Relaxed surfaces of Ta49Se17As6 (P1)

Miller indices refer to the conventional cell with roughly a = 9.5 Å, b = 14.3 Å, c = 9.8 Å, alpha = 90.0°, beta = 90.0°, gamma = 90.0°. A slab's termination, or an adsorbate's site, needn't be the most stable one. Unless it was free, the lattice is the bulk crystal's, which may come from another functional.

A (001) slab (12 As, 34 Se and 98 Ta atoms), relaxed in r2SCAN+rVV10 with the first 72 atoms held:
144
Lattice="9.4943 0 0 -0.0225 14.2574 0 0 0 32.5153" pbc="T T F"
Ta 2.374 0 12.348
Ta 2.364 4.746 12.324
Ta 7.107 4.745 12.334
Ta 4.732 7.127 12.291
Ta 9.479 7.135 12.306
Ta 2.354 9.511 12.294
Ta 7.104 9.513 12.296
Ta 4.728 11.888 12.322
Ta 9.47 11.886 12.322
Ta 7.116 0.001 12.364
Ta 4.74 2.364 12.35
Ta 9.484 2.371 12.365
Ta 2.352 7.134 13.924
Ta 7.097 7.126 13.919
Ta 4.718 9.522 13.924
Ta 9.471 9.516 13.92
Ta 4.775 0.002 14.022
Ta 2.373 2.371 14.005
Ta 7.123 2.36 14.032
Ta 9.478 4.734 14
Ta 4.73 4.753 13.953
Ta 2.349 11.898 13.962
Ta 7.099 11.898 13.988
Ta 9.467 14.248 14.013
Se 4.722 7.148 15.118
Se 9.469 7.146 15.127
Se 2.342 9.509 15.126
Se 7.095 9.506 15.124
As 0.016 2.373 15.196
Se 4.738 2.388 15.192
Se 2.364 4.774 15.152
Se 7.097 4.767 15.16
Se 4.714 11.88 15.162
Se 9.473 11.889 15.18
Se 2.319 14.247 15.208
As 7.134 14.232 15.249
Ta 9.186 0.59 17.267
Se 4.656 9.573 17.748
Se 4.632 0.089 17.784
As 2.163 2.406 17.775
As 7.109 2.423 17.779
Se 4.656 4.82 17.759
Se 9.403 4.887 17.786
Se 2.286 7.217 17.755
Se 7.027 7.221 17.759
Se 9.399 9.616 17.767
As 2.255 11.991 17.775
As 7.04 12.015 17.771
Ta 2.225 0.095 18.941
Ta 4.643 2.451 18.922
Ta 2.285 4.817 18.939
Ta 7.028 4.834 18.95
Ta 4.652 7.205 18.945
Ta 2.284 9.617 18.927
Ta 7.014 9.623 18.93
Ta 4.647 11.965 18.917
Ta 9.383 12.079 18.884
Ta 7 0.111 18.978
Ta 9.403 7.249 18.956
Ta 9.38 2.571 19.082
Ta 4.641 0.096 20.609
Ta 9.391 0.114 20.589
Ta 2.29 2.464 20.622
Ta 6.992 2.48 20.64
Ta 4.647 4.837 20.595
Ta 9.394 4.875 20.629
Ta 2.266 7.234 20.581
Ta 7.024 7.239 20.581
Ta 4.641 9.616 20.578
Ta 9.39 9.649 20.573
Ta 2.256 12.004 20.595
Ta 7.014 11.999 20.598
Ta 9.493 0.012 7.825
As 2.28 2.296 7.937
As 7.192 2.303 7.947
Se 4.735 4.738 7.913
Se 2.365 7.127 7.908
Se 7.099 7.128 7.91
Se 4.73 9.514 7.895
Se 9.477 9.493 7.929
As 2.276 11.965 7.919
As 7.179 11.969 7.92
Se 4.745 0.006 7.973
Se 9.482 4.766 7.957
Ta 4.736 2.37 9.121
Ta 2.366 4.725 9.129
Ta 7.104 4.728 9.134
Ta 4.731 7.129 9.129
Ta 9.479 7.131 9.145
Ta 2.359 9.536 9.106
Ta 7.1 9.538 9.108
Ta 4.726 11.889 9.1
Ta 2.364 0.001 9.212
Ta 7.125 0.004 9.213
Ta 9.485 2.375 9.222
Ta 9.474 11.894 9.192
Ta 4.746 0.001 10.804
Ta 2.382 2.375 10.811
Ta 7.095 2.378 10.818
Ta 4.736 4.741 10.771
Ta 9.481 4.743 10.795
Ta 2.353 7.126 10.755
Ta 7.112 7.128 10.756
Ta 4.73 9.514 10.751
Ta 9.476 9.52 10.764
Ta 2.369 11.886 10.79
Ta 7.083 11.885 10.79
Ta 9.488 0.003 10.855
Ta 2.277 4.855 22.142
Ta 7.014 4.855 22.149
Ta 4.644 7.233 22.109
Ta 9.391 7.242 22.122
Ta 2.265 9.616 22.113
Ta 7.016 9.621 22.116
Ta 4.635 11.991 22.138
Ta 9.379 12.003 22.139
Ta 2.27 0.109 22.16
Ta 7.023 0.109 22.154
Ta 4.644 2.473 22.165
Ta 9.392 2.483 22.163
Ta 2.275 7.234 23.733
Ta 7.014 7.23 23.727
Ta 4.637 9.616 23.731
Ta 9.389 9.617 23.728
Ta 4.663 0.098 23.8
Ta 9.382 0.125 23.796
Ta 2.269 2.486 23.798
Ta 7.03 2.472 23.809
Ta 9.398 4.849 23.787
Ta 4.645 4.855 23.762
Ta 2.266 11.987 23.754
Ta 7.002 12 23.772
Se 2.284 0.096 25.006
As 7.017 0.098 24.987
Se 4.642 2.49 25.015
As 9.4 2.498 24.99
Se 2.28 4.878 24.997
Se 7.013 4.873 24.998
Se 4.645 7.244 24.963
Se 9.39 7.244 24.97
Se 2.265 9.603 24.97
Se 7.015 9.607 24.967
Se 4.628 11.969 24.998
Se 9.387 11.975 24.982

A (010) slab (6 As, 17 Se and 49 Ta atoms), relaxed in r2SCAN+rVV10 with the first 24 atoms held:
72
Lattice="9.4943 0 0 -0.092 9.8172 0 0 0 26.8753" pbc="T T F"
Ta 9.186 5.697 11.741
Se 4.632 6.209 12.248
Ta 7 7.403 12.238
Ta 2.374 0.772 12.277
Ta 7.116 0.788 12.276
Ta -0.004 2.437 12.304
Ta 4.775 2.446 12.293
Se 2.342 3.631 12.318
As 7.156 3.672 12.334
Ta 2.225 7.365 12.255
Ta 4.641 9.033 12.272
Ta 9.391 9.014 12.254
Ta 9.406 7.284 14.527
Ta -0.001 0.72 14.648
Ta 4.751 0.72 14.646
As 2.278 6.174 14.603
As 7.062 6.17 14.579
Ta 4.669 7.316 14.642
Ta 2.278 8.994 14.621
Ta 7.036 8.997 14.626
Ta 2.371 2.36 14.654
Ta 7.121 2.386 14.655
Se 0.001 3.577 14.677
Se 4.736 3.559 14.685
Se 9.397 6.639 7.012
Se 2.376 3.299 7.118
Se 7.1 3.329 7.137
Se 4.645 6.578 7.156
Ta 9.392 9.207 7.613
Ta 2.366 0.73 7.665
Ta 7.112 0.748 7.665
Ta -0.01 2.407 7.711
Ta 4.74 2.359 7.718
Ta 2.264 7.493 7.719
Ta 7.03 7.523 7.693
Ta 4.647 9.166 7.681
Ta 9.371 7.482 9.734
Ta 2.366 2.537 9.883
Ta 7.124 2.567 9.889
As 0.02 3.709 9.936
Se 4.73 3.737 9.911
As 7.114 6.134 9.917
Ta 4.641 7.29 9.852
Ta 6.994 9.056 9.945
Ta 4.739 0.838 9.973
Ta 9.483 0.846 9.957
As 2.138 6.125 9.951
Ta 2.283 9.034 9.961
Ta -0.082 8.904 16.915
Ta 4.665 8.915 16.949
Ta 2.376 0.703 16.959
Ta 7.126 0.709 16.956
Se 4.684 6.027 17.017
Se 9.423 6.046 16.968
Ta 2.304 7.227 17.02
Ta 7.044 7.236 17.01
Ta -0.005 2.384 17.077
Ta 4.741 2.38 17.073
Se 2.362 3.6 17.062
Se 7.109 3.604 17.061
Ta 2.376 2.172 19.227
Ta 7.124 2.17 19.228
Ta 4.673 7.365 19.217
Ta 9.424 7.373 19.177
Ta 2.289 8.983 19.232
Ta 7.051 8.984 19.231
Ta 4.756 0.541 19.265
Ta 0.009 0.553 19.256
Se 0 3.135 19.806
Se 4.747 3.126 19.805
Se 2.303 6.41 19.785
Se 7.05 6.414 19.785

A (100) slab (12 As, 34 Se and 98 Ta atoms), relaxed in r2SCAN+rVV10 with the first 72 atoms held:
144
Lattice="9.8176 0 0 -0.1571 14.2566 0 0 0 31.6018" pbc="T T F"
Ta 5.542 13.729 11.999
Ta 7.284 2.258 12.23
Se 6.14 4.709 12.231
Ta 8.947 4.707 12.249
Ta 7.303 7.089 12.242
Se 6.107 9.438 12.228
Ta 8.949 9.482 12.246
Ta 7.377 11.769 12.214
Ta 8.857 14.242 12.234
Ta 2.437 0.036 12.272
Ta 0.72 2.379 12.255
Se 3.577 2.408 12.285
Ta 2.292 4.767 12.267
Ta 0.651 7.13 12.256
Se 3.473 7.15 12.272
Ta 2.319 9.55 12.268
Ta 0.659 11.894 12.254
As 3.488 11.924 12.307
As 6.048 11.922 14.478
Ta 7.187 14.246 14.547
Ta 0.75 0.012 14.634
Se 3.609 0.053 14.629
As 6.152 2.338 14.585
Ta 2.338 2.389 14.643
Ta 8.972 2.356 14.612
Ta 7.277 4.725 14.621
Ta 0.643 4.758 14.629
Se 3.475 4.791 14.644
Se 6.079 7.111 14.609
Ta 8.905 7.126 14.615
Ta 2.248 7.153 14.639
Ta 0.621 9.523 14.632
Ta 7.236 9.524 14.615
Ta 8.894 11.896 14.632
Se 3.449 9.525 14.658
Ta 2.275 11.916 14.653
Se 6.008 14.243 16.944
Ta 8.989 0.011 16.979
Ta 0.676 2.384 17.007
Se 3.515 2.424 17.019
Ta 7.272 2.38 16.988
Ta 8.907 4.747 16.994
Ta 2.251 4.768 17.008
Se 6.076 4.759 16.983
Ta 0.592 7.145 17.003
Ta 7.247 7.14 16.985
Se 3.419 7.155 17.02
Ta 2.228 9.537 17.013
Se 6.035 9.512 16.975
Ta 8.87 9.527 16.992
Ta 0.599 11.908 17.004
Se 3.441 11.915 17.029
Ta 7.172 11.894 16.969
Ta 2.402 0.032 17.051
Se 6.039 7.114 19.35
Ta 8.868 11.887 19.334
Ta 7.18 14.237 19.322
Ta 0.721 0.018 19.376
As 3.605 0.076 19.444
As 6.103 2.321 19.37
Ta 2.319 2.397 19.393
Ta 8.931 2.368 19.371
Ta 7.237 4.726 19.351
Ta 0.602 4.762 19.379
Se 3.429 4.8 19.396
Ta 8.861 7.128 19.373
Ta 2.198 7.167 19.383
Ta 0.586 9.531 19.375
Se 3.412 9.54 19.391
Ta 7.203 9.515 19.357
Ta 2.258 11.934 19.402
As 6.006 11.913 19.425
Se 6.405 14.238 7.046
Se 3.243 2.42 7.118
Se 6.496 4.738 7.083
Se 3.178 7.152 7.12
Se 6.459 9.483 7.103
Se 3.185 11.903 7.148
Ta 9.134 -0.001 7.631
Ta 0.66 2.36 7.635
Ta 9.07 4.723 7.644
Ta 0.593 7.136 7.641
Ta 9.041 9.53 7.642
Ta 0.584 11.916 7.63
Ta 2.384 0.024 7.724
Ta 7.422 2.357 7.681
Ta 2.242 4.767 7.693
Ta 7.441 7.116 7.656
Ta 2.213 9.528 7.693
Ta 7.349 11.883 7.704
Ta 7.249 4.697 9.813
Ta 2.365 7.147 9.839
Se 6.047 7.094 9.849
Ta 7.218 9.512 9.822
Ta 7.208 14.214 9.803
Ta 0.832 0.007 9.939
As 6.093 2.284 9.898
Ta 2.478 2.377 9.863
Ta 8.974 2.35 9.939
Ta 0.722 4.744 9.941
Se 3.61 4.78 9.896
Ta 8.914 7.114 9.932
Ta 0.713 9.519 9.94
Se 3.589 9.521 9.894
Ta 2.426 11.922 9.866
Ta 8.931 11.874 9.909
As 3.757 0.065 9.955
As 6.004 11.899 9.95
Ta 5.4 13.918 21.352
Ta 0.63 2.381 21.687
Se 5.968 4.739 21.739
Ta 8.816 4.723 21.688
Ta 0.595 7.147 21.694
Ta 8.804 9.515 21.692
Ta 0.572 11.899 21.694
Ta 8.709 14.239 21.655
Ta 2.364 0.031 21.827
Ta 7.124 2.257 21.768
Se 3.546 2.385 21.815
Ta 2.258 4.765 21.809
Ta 7.168 7.113 21.756
Se 3.456 7.16 21.781
Se 5.924 9.454 21.753
Ta 2.292 9.582 21.817
Ta 7.131 11.833 21.759
As 3.479 11.957 21.825
Ta 6.876 14.225 23.745
Ta 8.882 2.306 23.945
Ta 2.063 2.383 23.974
Ta 0.436 4.749 23.993
Ta 7.282 4.691 23.966
Ta 8.906 7.126 23.974
Ta 2.054 7.16 23.977
Ta 0.439 9.53 24.004
Ta 7.246 9.488 23.983
Ta 2.046 11.918 24.003
Ta 8.845 11.903 23.981
Ta 0.34 14.254 23.999
As 6.327 2.342 24.497
Se 3.016 4.785 24.541
Se 6.334 7.081 24.547
As 6.303 11.821 24.523
Se 3.068 0.046 24.592
Se 3.011 9.529 24.565

A (010) slab (6 As, 17 Se and 49 Ta atoms), relaxed in r2SCAN+rVV10 with the first 24 atoms held:
72
Lattice="9.4943 0 0 -0.092 9.8172 0 0 0 26.8576" pbc="T T F"
Ta 9.38 7.533 12.13
Ta 4.643 7.373 12.248
Ta 6.992 9.091 12.237
Ta 4.74 0.8 12.262
Ta 9.484 0.816 12.256
Ta 2.373 2.455 12.274
Ta 7.123 2.482 12.285
As 0.016 3.646 12.285
Se 4.738 3.642 12.269
As 2.163 6.225 12.28
As 7.109 6.23 12.263
Ta 2.29 9.073 12.253
Ta 9.186 5.697 14.09
Ta 2.374 0.772 14.627
Ta 7.116 0.788 14.626
Ta 4.775 2.446 14.643
Se 4.632 6.209 14.597
Ta 2.225 7.365 14.604
Ta 7 7.403 14.588
Ta 4.641 9.033 14.621
Ta 9.391 9.014 14.603
Ta -0.004 2.437 14.654
Se 2.342 3.631 14.668
As 7.156 3.672 14.684
Se -0.016 3.333 7.124
Se 4.729 3.317 7.103
Se 2.289 6.604 7.072
Se 7.018 6.606 7.057
Ta 4.734 0.734 7.64
Ta 9.481 0.746 7.615
Ta 9.397 7.555 7.625
Ta 2.272 9.177 7.636
Ta 7.024 9.175 7.632
Ta 2.358 2.362 7.686
Ta 7.104 2.359 7.692
Ta 4.654 7.545 7.684
Ta 4.73 2.516 9.838
Se 9.406 6.159 9.795
Ta 7.04 7.362 9.832
Ta 2.361 0.847 9.939
Ta 7.11 0.856 9.941
Ta -0.019 2.567 9.869
Se 2.363 3.732 9.881
Se 7.092 3.734 9.891
Se 4.655 6.154 9.87
Ta 2.272 7.352 9.857
Ta 4.646 9.044 9.942
Ta 9.396 9.076 9.893
Ta 0.003 0.747 16.936
Ta 4.756 0.744 16.932
As 2.269 6.098 16.94
As 7.089 6.09 16.908
Ta 9.417 7.243 16.877
Ta 2.284 8.947 16.919
Ta 7.046 8.951 16.924
Se 0.005 3.661 17.035
Ta 4.681 7.223 17.031
Ta 2.366 2.431 17.056
Ta 7.132 2.451 17.054
Se 4.732 3.648 17.055
Ta 2.381 0.541 19.245
Ta 7.147 0.541 19.242
Ta 0.014 2.18 19.214
Ta 4.755 2.188 19.203
Ta 2.313 7.342 19.19
Ta 7.055 7.348 19.176
Ta -0.068 8.981 19.176
Ta 4.676 8.998 19.206
Se 2.383 3.132 19.797
Se 7.125 3.135 19.787
Se 4.686 6.434 19.772
Se 9.428 6.437 19.776

A (100) slab (12 As, 34 Se and 98 Ta atoms), relaxed in r2SCAN+rVV10 with the first 72 atoms held:
144
Lattice="9.8176 0 0 -0.1571 14.2566 0 0 0 31.6165" pbc="T T F"
As 6.048 11.922 12.1
As 6.152 2.338 12.207
Ta 8.972 2.356 12.234
Ta 7.277 4.725 12.243
Se 6.079 7.111 12.231
Ta 8.905 7.126 12.237
Ta 7.236 9.524 12.237
Ta 7.187 14.246 12.169
Ta 0.75 0.012 12.256
Se 3.609 0.053 12.251
Ta 2.338 2.389 12.265
Ta 0.643 4.758 12.251
Se 3.475 4.791 12.266
Ta 2.248 7.153 12.26
Ta 0.621 9.523 12.253
Se 3.449 9.525 12.28
Ta 2.275 11.916 12.275
Ta 8.894 11.896 12.253
Ta 8.989 0.011 14.601
Ta 0.676 2.384 14.629
Se 3.515 2.424 14.641
Ta 7.272 2.38 14.609
Ta 8.907 4.747 14.616
Ta 2.251 4.768 14.63
Se 6.076 4.759 14.604
Ta 0.592 7.145 14.625
Ta 7.247 7.14 14.607
Se 3.419 7.155 14.642
Ta 2.228 9.537 14.635
Se 6.035 9.512 14.596
Ta 8.87 9.527 14.614
Ta 0.599 11.908 14.626
Ta 7.172 11.894 14.591
Se 6.008 14.243 14.566
Ta 2.402 0.032 14.673
Se 3.441 11.915 14.65
Ta 7.18 14.237 16.944
Ta 0.721 0.018 16.998
As 6.103 2.321 16.992
Ta 2.319 2.397 17.015
Ta 8.931 2.368 16.992
Ta 7.237 4.726 16.972
Ta 0.602 4.762 17.001
Se 3.429 4.8 17.018
Se 6.039 7.114 16.971
Ta 8.861 7.128 16.995
Ta 2.198 7.167 17.005
Ta 0.586 9.531 16.996
Se 3.412 9.54 17.013
Ta 7.203 9.515 16.979
Ta 2.258 11.934 17.024
As 6.006 11.913 17.046
Ta 8.868 11.887 16.956
As 3.605 0.076 17.066
Ta 5.453 13.743 19.115
Ta 8.925 -0.001 19.35
Ta 7.195 2.272 19.346
Se 6.051 4.723 19.347
Se 6.018 9.452 19.343
Ta 7.288 11.783 19.329
Ta 2.348 0.05 19.387
Ta 0.631 2.393 19.371
Se 3.488 2.422 19.4
Ta 8.858 4.721 19.364
Ta 2.203 4.781 19.383
Ta 0.562 7.144 19.371
Ta 7.214 7.103 19.358
Se 3.384 7.164 19.388
Ta 8.86 9.496 19.361
Ta 2.23 9.564 19.383
Ta 0.57 11.908 19.37
As 3.399 11.938 19.423
As 6.472 2.339 7.043
Se 6.453 7.06 7.046
As 6.444 11.785 7.023
As 3.25 0.03 7.115
Se 3.138 4.763 7.109
Se 3.142 9.509 7.109
Ta 0.554 4.716 7.633
Ta 7.397 4.666 7.625
Ta 9.022 7.104 7.638
Ta 0.558 9.521 7.622
Ta 7.371 9.47 7.606
Ta 2.199 11.919 7.634
Ta 8.984 11.881 7.6
Ta 0.5 14.241 7.615
Ta 2.23 2.347 7.659
Ta 9.014 2.295 7.653
Ta 2.154 7.136 7.673
Ta 7.022 14.205 7.741
Ta 2.435 0.015 9.842
Ta 7.188 2.224 9.802
Ta 2.339 4.748 9.842
Se 6.048 4.725 9.838
Ta 7.249 7.1 9.837
Se 6.002 9.441 9.819
Ta 2.365 9.562 9.838
Ta 7.227 11.814 9.788
Ta 0.712 2.369 9.933
Se 3.623 2.366 9.869
Ta 8.893 4.704 9.922
Ta 0.671 7.13 9.935
Se 3.53 7.144 9.88
Ta 8.886 9.502 9.916
Ta 0.65 11.887 9.923
As 3.529 11.943 9.876
Ta 8.798 14.231 9.916
Ta 5.525 13.88 10.004
As 5.871 11.952 21.547
Ta 0.669 0.031 21.682
Ta 7.178 0.01 21.66
Se 3.599 0.065 21.738
As 5.979 2.346 21.68
Ta 8.833 2.373 21.664
Ta 0.584 4.77 21.685
Se 5.908 7.127 21.729
Ta 8.777 7.145 21.68
Ta 0.561 9.542 21.686
Ta 8.763 11.914 21.679
Ta 2.313 2.4 21.799
Ta 7.108 4.739 21.779
Se 3.479 4.796 21.769
Ta 2.227 7.164 21.798
Se 3.446 9.537 21.781
Ta 7.061 9.555 21.771
Ta 2.243 11.94 21.808
Ta 7.123 11.911 23.849
Ta 8.907 0.035 23.944
Ta 2.122 0.057 23.943
Ta 7.241 2.407 23.92
Ta 2.059 4.789 23.949
Ta 7.254 7.162 23.94
Ta 0.456 2.394 23.994
Ta 8.887 4.763 23.968
Ta 0.407 7.166 23.989
Ta 2.007 9.561 23.951
Ta 8.832 9.562 23.963
Ta 0.35 11.943 23.995
Se 6.339 0.016 24.469
Se 3.053 2.433 24.525
Se 6.315 4.781 24.518
Se 2.997 7.18 24.51
Se 6.248 9.527 24.48
Se 2.953 11.942 24.515

A (101) slab (12 As, 34 Se and 98 Ta atoms), relaxed in r2SCAN+rVV10 with the first 88 atoms held:
144
Lattice="13.7213 0 0 -0.1279 14.2569 0 0 0 31.8394" pbc="T T F"
Ta 11.906 7.1 11.69
Ta 11.975 11.78 11.756
Ta 2.225 0.015 12.233
Ta 2.132 4.76 12.188
Ta 2.12 9.528 12.21
As 9.459 2.34 12.549
Se 5.871 2.422 12.482
Se 5.796 7.155 12.452
Se 5.801 11.914 12.51
As 9.448 11.925 12.473
Se 9.385 7.113 12.552
Ta 13.091 4.711 12.814
Ta 13.09 9.485 12.85
Ta 13.027 14.246 12.814
Ta 3.28 7.157 13.314
Ta 10.22 14.244 13.328
Ta 3.365 2.386 13.369
Ta 10.244 4.721 13.371
Ta 10.214 9.521 13.375
Ta 3.305 11.924 13.405
Ta 0.516 2.376 13.901
Ta 0.461 7.127 13.891
Ta 0.463 11.891 13.931
Se 7.743 4.746 14.246
Se 4.161 4.785 14.157
Se 4.149 9.524 14.178
Se 7.714 9.499 14.248
Se 7.711 14.231 14.243
As 4.261 0.06 14.277
Ta 11.476 2.345 14.519
Ta 11.421 7.115 14.512
Ta 11.397 11.885 14.552
Ta 1.64 4.756 15.016
Ta 8.536 11.876 15.049
Ta 1.747 0.025 15.084
Ta 8.605 2.362 15.058
Ta 8.584 7.122 15.076
Ta 1.655 9.539 15.071
Ta 12.537 4.74 15.58
Ta 12.515 9.505 15.603
Ta 12.488 14.251 15.622
Se 2.559 2.392 15.9
Se 2.487 7.134 15.854
Se 6.076 7.087 15.946
As 2.469 11.907 15.927
As 6.113 2.294 15.969
As 5.995 11.885 16.014
Ta 9.779 4.722 16.212
Ta 9.749 9.501 16.222
Ta 9.725 14.242 16.223
Ta 0.032 2.363 16.745
Ta -0.035 7.127 16.715
Ta 6.943 4.694 16.758
Ta 6.909 9.482 16.776
Ta -0.03 11.89 16.781
Ta 6.911 14.205 16.77
Ta 4.163 13.705 17.14
Ta 10.918 2.351 17.301
Ta 10.855 7.112 17.277
Ta 10.855 11.875 17.319
Se 0.962 0.022 17.597
Se 0.85 4.76 17.55
Se 0.817 9.494 17.579
Se 4.444 4.682 17.652
Se 4.418 9.41 17.663
Ta 8.154 2.328 17.926
Ta 8.097 7.088 17.916
Ta 8.125 11.847 17.93
Ta 5.273 2.225 18.424
Ta 12.052 4.729 18.41
Ta 12.026 9.497 18.434
Ta 5.273 7.055 18.482
Ta 5.342 11.735 18.549
Ta 12.008 14.248 18.509
Ta 9.221 4.715 18.98
Ta 9.208 9.484 19.003
Ta 9.186 14.228 19.025
Se 12.884 7.11 19.245
As 2.826 2.295 19.342
Se 12.959 2.378 19.275
Se 2.752 7.069 19.345
As 2.815 11.88 19.265
Se 12.889 11.87 19.303
Ta 6.458 4.666 19.606
Ta 6.457 9.441 19.642
Ta 6.394 14.202 19.607
Ta 10.368 7.113 20.106
Ta 3.587 14.199 20.121
Se 1.225 4.747 7.409
Se 1.208 9.501 7.411
Se 1.269 14.249 7.377
Ta 1.508 2.363 8.479
Ta 1.525 7.126 8.475
Ta 1.435 11.888 8.493
Se 12.685 7.099 9.076
As 12.657 2.211 9.151
As 12.591 11.964 9.192
Ta 2.847 0.011 9.552
Ta 2.756 4.74 9.555
Ta 2.726 9.537 9.563
Ta 13.597 4.68 9.876
Ta 13.588 9.525 9.896
Ta -0.083 14.234 9.973
Ta 3.706 7.15 10.54
Ta 3.793 2.369 10.556
Ta 3.717 11.931 10.574
Ta 11.015 14.136 10.657
Se 11.089 4.74 10.812
Se 11.084 9.436 10.835
Ta 1.063 2.371 11.132
Ta 0.976 7.124 11.109
Ta 1.019 11.877 11.155
Ta 11.959 2.346 11.677
Ta 4.822 4.771 11.701
Ta 4.793 9.539 11.712
Ta 4.932 0.032 11.803
Ta 3.743 4.665 20.105
Ta 3.726 9.478 20.111
Ta 10.425 2.337 20.186
Ta 10.356 11.875 20.215
Ta 7.617 2.308 20.699
Ta 7.577 7.084 20.686
Ta 7.537 11.846 20.727
Se 11.218 4.741 20.997
Se 11.218 9.473 21.007
As 11.183 14.254 21.032
Ta 4.891 2.265 21.211
Ta 4.864 7.078 21.241
Ta 4.784 11.843 21.278
Ta 8.668 4.722 21.891
Ta 8.68 9.477 21.927
Ta 8.658 14.205 21.918
Ta 5.81 4.685 22.229
Ta 5.793 9.473 22.277
Ta 5.741 14.189 22.27
Se 9.598 7.097 22.727
As 9.532 11.841 22.743
Se 9.609 2.362 22.764
Ta 7.044 2.315 23.331
Ta 7.017 7.091 23.313
Ta 7.014 11.855 23.379
Se 7.321 4.713 24.39
Se 7.308 9.452 24.426
Se 7.211 14.233 24.448

A (10-1) slab (12 As, 34 Se and 98 Ta atoms), relaxed in r2SCAN+rVV10 with the first 86 atoms held:
144
Lattice="13.5934 0 0 -0.0977 14.2571 0 0 0 31.932" pbc="T T F"
Ta 8.222 4.813 11.756
Ta 4.338 2.408 12.222
Ta 4.295 7.168 12.236
Ta 4.278 11.926 12.166
Se 0.662 0.031 12.435
Se 0.63 4.804 12.488
Se 0.6 9.557 12.475
Se 10.809 0.103 12.563
Se 10.729 4.841 12.631
Se 10.725 9.575 12.622
Ta 7.051 11.95 12.833
Ta 7.086 2.435 12.864
Ta 7.042 7.186 12.876
Ta 3.161 0.029 13.319
Ta 9.912 2.446 13.442
Ta 3.115 4.776 13.372
Ta 3.1 9.565 13.364
Ta 9.883 11.973 13.42
Ta 9.849 7.21 13.466
Ta 5.979 0.05 13.931
Ta 5.95 9.546 13.912
Ta 5.945 4.772 13.952
As 2.314 2.378 14.196
Se 2.259 7.171 14.19
As 2.292 11.97 14.23
Se 12.414 2.485 14.321
Se 12.377 11.977 14.307
Se 12.35 7.217 14.352
Ta 8.766 0.079 14.563
Ta 8.692 4.825 14.598
Ta 8.682 9.59 14.579
Ta 4.805 11.843 14.969
Ta 11.636 0.1 15.14
Ta 4.74 2.334 15.119
Ta 4.767 7.164 15.078
Ta 11.504 4.837 15.178
Ta 11.495 9.606 15.161
Ta 7.611 2.432 15.644
Ta 7.579 11.972 15.639
Ta 7.571 7.203 15.656
Se 3.925 4.792 15.9
Se 3.903 9.52 15.884
As 0.576 0.149 16.011
Se 0.41 9.613 16.035
Se 0.421 4.873 16.064
Ta 3.344 13.813 16.082
Ta 10.373 2.463 16.295
Ta 10.316 7.224 16.314
Ta 10.326 11.987 16.274
Ta 6.399 0.076 16.753
Ta 6.407 4.811 16.816
Ta 6.379 9.611 16.803
Ta 13.188 12.014 16.831
Ta 13.216 2.477 16.855
Ta 13.127 7.248 16.896
Ta 9.275 0.098 17.344
Ta 9.231 4.836 17.376
Ta 9.208 9.615 17.363
As 5.435 12.015 17.517
As 5.575 2.431 17.594
Se 5.544 7.205 17.625
Se 2.125 2.507 17.746
Se 2.046 7.249 17.773
As 2.087 12.022 17.751
Ta 12.058 0.108 17.978
Ta 11.979 4.853 18.026
Ta 11.97 9.621 17.997
Ta 8.054 2.478 18.531
Ta 8.04 7.238 18.51
Ta 7.979 11.992 18.515
Ta 1.298 0.141 18.551
Ta 1.195 4.873 18.613
Ta 1.22 9.655 18.557
Ta 10.845 11.986 19.023
Ta 10.905 2.468 19.078
Ta 10.862 7.228 19.092
Se 7.229 0.091 19.291
Se 7.197 4.864 19.344
Se 7.167 9.617 19.331
Se 3.783 0.163 19.419
Se 3.702 4.901 19.487
Se 3.698 9.635 19.479
Ta 0.06 2.495 19.72
Ta 0.016 7.245 19.732
Ta 0.025 12.01 19.689
Ta 9.728 0.089 20.175
Se 5.197 2.448 7.421
Se 5.204 7.174 7.447
Se 5.158 11.922 7.412
Ta 4.962 0.054 8.472
Ta 4.913 4.796 8.53
Ta 4.88 9.562 8.503
As 7.478 0.073 9.128
Se 7.477 4.812 9.137
Se 7.445 9.558 9.09
Ta 3.692 2.403 9.576
Ta 3.667 7.178 9.592
Ta 3.629 11.943 9.555
Ta 6.583 2.42 9.939
Ta 6.51 7.186 9.949
Ta 6.558 11.954 9.918
Ta 2.722 0.042 10.57
Ta 2.718 4.773 10.591
Ta 2.682 9.577 10.574
Se 9.109 2.463 10.873
Se 9.051 7.194 10.872
As 9.068 11.943 10.867
Ta 5.466 0.05 11.126
Ta 5.419 9.565 11.132
Ta 5.435 4.789 11.165
Ta 8.282 0.05 11.665
Ta 1.616 7.181 11.723
Ta 8.217 9.589 11.674
Ta 1.601 2.41 11.774
Ta 1.556 11.936 11.785
Ta 2.756 2.502 20.235
Ta 2.69 7.27 20.241
Ta 2.757 12.028 20.207
Ta 9.704 4.812 20.284
Ta 9.687 9.64 20.256
Ta 12.574 0.109 20.737
Ta 12.505 4.841 20.819
Ta 12.49 9.64 20.787
As 8.897 2.395 21.136
Se 8.854 7.228 21.089
As 8.842 12.032 21.112
Ta 1.691 0.119 21.353
Ta 1.627 4.874 21.399
Ta 1.611 9.656 21.364
Ta 11.403 2.418 21.991
Ta 11.399 7.234 21.998
Ta 11.352 12.04 21.96
Ta 0.617 12.02 22.344
Ta 0.675 2.477 22.368
Ta 0.645 7.254 22.368
Ta 10.29 0.083 22.794
Se 10.489 4.859 22.849
Se 10.472 9.601 22.823
Ta 12.854 0.105 23.495
Ta 13.043 4.852 23.489
Ta 13.019 9.635 23.463
As 12.745 2.489 24.491
Se 12.76 7.246 24.546
As 12.69 11.979 24.476
